Relaxed structures from a DFT study of perovskite SrTiO3 with 1 Bi for Sr and 1 Li for Sr in 4 formula units; lowest arrangement found, stress-free

They can include metastable forms, forms that only their symmetry keeps from distorting, and reference structures, such as a clean host or a free molecule. Many lattices were held, and may come from another functional. Learned potentials proposed many of the starting structures, and made any amorphous part.

A crystal, started in the perovskite structure (BiLiSr2Ti4O12), loosely relaxed in PBEsol with the lattice free:
{"group": "Amm2", "cell": {"a": 7.752, "b": 7.652, "c": 8.115}, "sites": [["Bi", "2a", 0, 0, 0.9583], ["Li", "2b", 0.5, 0, 0.8955], ["O", "4c", 0.2427, 0, 0.2632], ["O", "4c", 0.2497, 0, 0.8124], ["O", "4d", 0, 0.2297, 0.7871], ["O", "4e", 0.5, 0.2381, 0.7781], ["O", "8f", 0.2469, 0.2193, 0.5303], ["Sr", "2a", 0, 0, 0.4901], ["Sr", "2b", 0.5, 0, 0.4871], ["Ti", "8f", 0.2569, 0.2478, 0.2463]]}

A crystal, started in the perovskite structure (BiLiSr2Ti4O12), loosely relaxed in PBEsol with the lattice free:
{"group": "Cm", "cell": {"a": 7.937, "b": 7.603, "c": 7.836, "beta": 91.51}, "sites": [["Bi", "2a", 0.456, 0, 0.5177], ["Li", "2a", 0.4211, 0.5, 0.0832], ["O", "2a", 0.2257, 0.5, 0.2629], ["O", "2a", 0.2609, 0.5, 0.7131], ["O", "2a", 0.2752, 0, 0.7493], ["O", "2a", 0.307, 0, 0.2351], ["O", "4b", 0.011, 0.2065, 0.2372], ["O", "4b", 0.0125, 0.2576, 0.7362], ["O", "4b", 0.2636, 0.2772, 0.995], ["O", "4b", 0.2672, 0.2208, 0.4908], ["Sr", "2a", 0.4875, 0.5, 0.5039], ["Sr", "2a", 0.4962, 0, 0.9996], ["Ti", "4b", 0.2331, 0.2447, 0.2456], ["Ti", "4b", 0.2431, 0.2571, 0.7617]]}

A crystal, started in the perovskite structure (BiLiSr2Ti4O12), relaxed in PBEsol with the lattice free:
{"group": "Pm", "cell": {"a": 5.455, "b": 7.705, "c": 5.576, "beta": 91.66}, "sites": [["Bi", "1a", 0.4825, 0, 0.5642], ["Li", "1b", 0.9818, 0.5, 0.1168], ["O", "1a", 0.0619, 0, 0.4701], ["O", "1a", 0.4527, 0, 0.9686], ["O", "1b", 0.5701, 0.5, 0.9823], ["O", "1b", 0.9593, 0.5, 0.4873], ["O", "2c", 0.2197, 0.2886, 0.1991], ["O", "2c", 0.2871, 0.2585, 0.6993], ["O", "2c", 0.7211, 0.2243, 0.2634], ["O", "2c", 0.7722, 0.2159, 0.749], ["Sr", "1a", 0.9846, 0, 0.0267], ["Sr", "1b", 0.4949, 0.5, 0.5012], ["Ti", "2c", 0.4841, 0.2622, 0.0155], ["Ti", "2c", 0.9876, 0.2526, 0.5115]]}

A crystal, started in the perovskite structure (BiLiSr2Ti4O12), relaxed in r2SCAN+rVV10 with the lattice free:
{"group": "Pm", "cell": {"a": 5.462, "b": 7.733, "c": 5.579, "beta": 91.96}, "sites": [["Bi", "1a", 0.4758, 0, 0.5655], ["Li", "1b", 0.9776, 0.5, 0.1138], ["O", "1a", 0.0609, 0, 0.4739], ["O", "1a", 0.4559, 0, 0.9669], ["O", "1b", 0.5699, 0.5, 0.9835], ["O", "1b", 0.9622, 0.5, 0.4876], ["O", "2c", 0.2212, 0.2877, 0.1981], ["O", "2c", 0.2886, 0.2572, 0.699], ["O", "2c", 0.7229, 0.2258, 0.2631], ["O", "2c", 0.7738, 0.2188, 0.7499], ["Sr", "1a", 0.9842, 0, 0.0265], ["Sr", "1b", 0.4938, 0.5, 0.5004], ["Ti", "2c", 0.484, 0.263, 0.015], ["Ti", "2c", 0.985, 0.2535, 0.5122]]}

A crystal, started in the perovskite structure (BiLiSr2Ti4O12), relaxed in LDA with the lattice free:
{"group": "Pm", "cell": {"a": 5.397, "b": 7.636, "c": 5.491, "beta": 90.7}, "sites": [["Bi", "1a", 0.4925, 0, 0.5575], ["Li", "1b", 0.9892, 0.5, 0.1154], ["O", "1a", 0.062, 0, 0.4701], ["O", "1a", 0.4492, 0, 0.9721], ["O", "1b", 0.5742, 0.5, 0.9853], ["O", "1b", 0.9552, 0.5, 0.4867], ["O", "2c", 0.2151, 0.2894, 0.2013], ["O", "2c", 0.2835, 0.2604, 0.7021], ["O", "2c", 0.7167, 0.2212, 0.2664], ["O", "2c", 0.7666, 0.2137, 0.75], ["Sr", "1a", 0.9869, 0, 0.0231], ["Sr", "1b", 0.4968, 0.5, 0.4981], ["Ti", "2c", 0.4875, 0.2609, 0.0134], ["Ti", "2c", 0.9933, 0.253, 0.5089]]}
